Relaxed structures from a DFT study of these cases:
- MoCl5 adsorbed on a full inhibitor layer of butanal (bound by butanal → C4H7O* + ½ H2; 5.9 per nm²) on bare Mo(110)
- the reaction MoCl5 → MoCl4* + Cl* at a full inhibitor layer of butanal (bound by butanal → C4H7O* + ½ H2; 5.9 per nm²) on bare Mo(110)
- the reaction MoCl5 → MoCl5* (between the inhibitors) at a full inhibitor layer of butanal (bound by butanal → C4H7O* + ½ H2; 5.9 per nm²) on bare Mo(110)
- the reaction [C4H7O]* + MoCl5 → Cl* + [C4H7O]MoCl4* at a full inhibitor layer of butanal (bound by butanal → C4H7O* + ½ H2; 5.9 per nm²) on bare Mo(110)
- MoCl5 adsorbed on a full inhibitor layer of butanal (bound by butanal → C4H7O* + ½ H2; 5.9 per nm²), less one molecule per cell, on bare Mo(110)
- the reaction [C4H7O]* + MoCl5 → Cl* + [C4H7O]MoCl4* at a full inhibitor layer of butanal (bound by butanal → C4H7O* + ½ H2; 5.9 per nm²), less one molecule per cell, on bare Mo(110)
- the reaction MoCl5 → MoCl5* (between the inhibitors) at a full inhibitor layer of butanal (bound by butanal → C4H7O* + ½ H2; 5.9 per nm²), less one molecule per cell, on bare Mo(110)
- the reaction MoCl5 → MoCl4* + Cl* at a full inhibitor layer of butanal (bound by butanal → C4H7O* + ½ H2; 5.9 per nm²), less one molecule per cell, on bare Mo(110)

They can include metastable forms and reference structures, such as a clean host or a free molecule. Learned potentials proposed many of the starting structures, and made any amorphous part.

A slab (C32Cl5H56Mo89O8, net moment 2.4 μB), relaxed in r2SCAN+rVV10 with the first 44 atoms held:
190
Lattice="12.9631 0 0 -6.1003 11.8623 0 0 0 30" pbc="T T F"
Mo 6.482 0 6
Mo 9.15 0.539 6
Mo 11.819 1.078 6
Mo 1.525 1.618 6
Mo 4.194 2.157 6
Mo 6.863 2.696 6
Mo 9.532 3.235 6
Mo -0.762 3.774 6
Mo 1.906 4.314 6
Mo 4.575 4.853 6
Mo 7.244 5.392 6
Mo -3.05 5.931 6
Mo -0.381 6.47 6
Mo 2.288 7.01 6
Mo 4.957 7.549 6
Mo 7.625 8.088 6
Mo -2.669 8.627 6
Mo 0 9.166 6
Mo 2.669 9.706 6
Mo 5.338 10.245 6
Mo -4.957 10.784 6
Mo -2.288 11.323 6
Mo 0 0 8.223
Mo 2.669 0.539 8.223
Mo 5.338 1.078 8.223
Mo 8.007 1.618 8.223
Mo 10.676 2.157 8.223
Mo 0.381 2.696 8.223
Mo 3.05 3.235 8.223
Mo 5.719 3.774 8.223
Mo 8.388 4.314 8.223
Mo -1.906 4.853 8.223
Mo 0.763 5.392 8.223
Mo 3.431 5.931 8.223
Mo 6.1 6.47 8.223
Mo 8.769 7.01 8.223
Mo -1.525 7.549 8.223
Mo 1.144 8.088 8.223
Mo 3.813 8.627 8.223
Mo 6.482 9.166 8.223
Mo -3.813 9.706 8.223
Mo -1.144 10.245 8.223
Mo 1.525 10.784 8.223
Mo 4.194 11.323 8.223
Mo 6.45 0.001 10.449
Mo 4.195 2.195 10.445
Mo 9.54 3.234 10.431
Mo 4.589 4.849 10.439
Mo -0.002 9.185 10.41
Mo 2.679 9.703 10.428
Mo 5.32 10.238 10.438
Mo -4.945 10.79 10.425
Mo -2.306 11.337 10.426
Mo 9.116 0.521 10.484
Mo 11.826 1.073 10.468
Mo 1.534 1.604 10.468
Mo 6.893 2.715 10.481
Mo -0.747 3.757 10.456
Mo 1.875 4.299 10.458
Mo 7.233 5.4 10.476
Mo 9.898 5.892 10.488
Mo -0.385 6.457 10.474
Mo 2.295 7.002 10.456
Mo 4.963 7.543 10.468
Mo 7.623 8.094 10.451
Mo -2.665 8.62 10.48
Mo 5.321 1.072 12.521
Mo 10.656 2.209 12.54
Mo 3.434 5.851 12.528
Mo 2.654 0.533 12.594
Mo 7.945 1.622 12.62
Mo 3.115 3.248 12.593
Mo -1.944 4.797 12.614
Mo 6.155 6.529 12.642
Mo -1.459 7.568 12.579
Mo 1.093 7.951 12.608
Mo 6.516 9.15 12.573
Mo -3.755 9.754 12.616
Mo 1.596 10.634 12.64
Mo -0.032 0.061 12.664
Mo 0.325 2.675 12.725
Mo 5.733 3.825 12.737
Mo 0.801 5.341 12.735
Mo 8.763 6.974 12.669
Mo 3.673 8.707 12.728
Mo -1.146 10.192 12.659
Mo 4.271 11.364 12.721
Mo 8.301 4.199 12.755
O 6.957 0.219 14.016
O -2.511 6.405 14.032
O 3.728 7.147 14.149
O -3.991 8.504 14.214
O 3.134 10.348 14.199
O 10.375 0.953 14.259
O -0.038 4.164 14.329
C -0.469 11.687 14.347
C 1.339 6.828 14.544
C 2.502 7.683 14.508
C 7.723 9.006 14.525
C 11.529 0.237 14.555
H 1.743 5.784 14.617
H 7.065 7.007 14.626
C 6.632 8.05 14.618
C -0.187 0.999 14.714
H 5.069 0.653 14.802
H 7.822 2.004 14.845
Cl 3.175 2.151 14.817
C 8.212 3.029 14.775
O 5.827 3.612 14.811
C 7.16 4.006 14.789
H -0.486 2.044 14.874
C -0.683 10.381 14.887
H 10.33 3.19 15.188
H 0.225 9.873 15.206
H -0.35 7.937 15.301
H 2.586 8.398 15.318
H 7.758 9.793 15.277
H 5.245 11.327 15.297
H 7.333 4.922 15.354
C -2.537 6.136 15.392
H -2.73 10.732 15.402
C 0.486 4.052 15.604
H -1.891 5.303 15.633
C 0.321 7.141 15.633
H -2.207 9.084 15.62
C 3.183 10.34 15.584
H -4.642 11.686 15.558
C 9.376 3.254 15.724
H 1.558 4.214 15.671
H -0.301 6.262 15.734
H 4.851 7.749 15.825
C -1.893 10.119 15.763
C 0.717 0.563 15.878
C 5.8 8.274 15.871
H 5.606 9.346 15.91
H 3.98 9.721 15.957
H 1.555 11.576 16.012
H 9.29 4.272 16.089
H 9.057 7.557 16.133
H 1.295 1.433 16.176
C -3.259 6.721 16.343
Cl 3.646 5.27 16.421
C 2.34 10.952 16.406
H 9.507 1.279 16.602
H -1.292 3.572 16.606
Mo 4.837 3.248 16.657
C -0.23 3.765 16.69
Cl 6.198 1.341 16.9
C 9.4 2.314 16.923
C 0.884 7.475 17.011
H 1.398 8.436 17.026
H 6.431 10.918 16.992
C -0.016 0.057 17.119
H 6.807 6.823 17.132
C 6.53 7.878 17.149
H 7.431 8.48 17.299
C -1.689 10.363 17.259
H 12.124 0.724 17.391
H 1.581 6.707 17.35
H 8.487 2.413 17.507
H -1.543 11.415 17.49
H 10.242 2.556 17.579
H -0.823 9.808 17.627
C 9.717 6.181 17.738
H 0.064 7.535 17.73
H -2.519 5.369 17.807
H -2.567 10.007 17.803
H 8.737 5.73 17.943
C 2.415 10.834 17.894
H 0.68 0.014 17.96
C 0.391 3.668 18.047
H 1.421 4.023 17.999
Cl 6.383 4.373 18.004
H 5.882 8.02 18.015
H 3.474 8.937 18.077
H 4.517 10.361 18.163
H 1.444 10.465 18.248
Cl 3.484 2.384 18.338
H 0.458 2.613 18.338
H 2.479 11.846 18.311
C 3.537 9.966 18.442
H -1.977 7.686 18.665
C -2.957 7.227 18.809
H -3.702 8.025 18.792
H -0.442 5.487 18.905
C -0.376 4.421 19.131
H -1.393 4.037 19.247
H 3.495 9.931 19.531
H -2.979 6.773 19.801
H 0.13 4.312 20.091
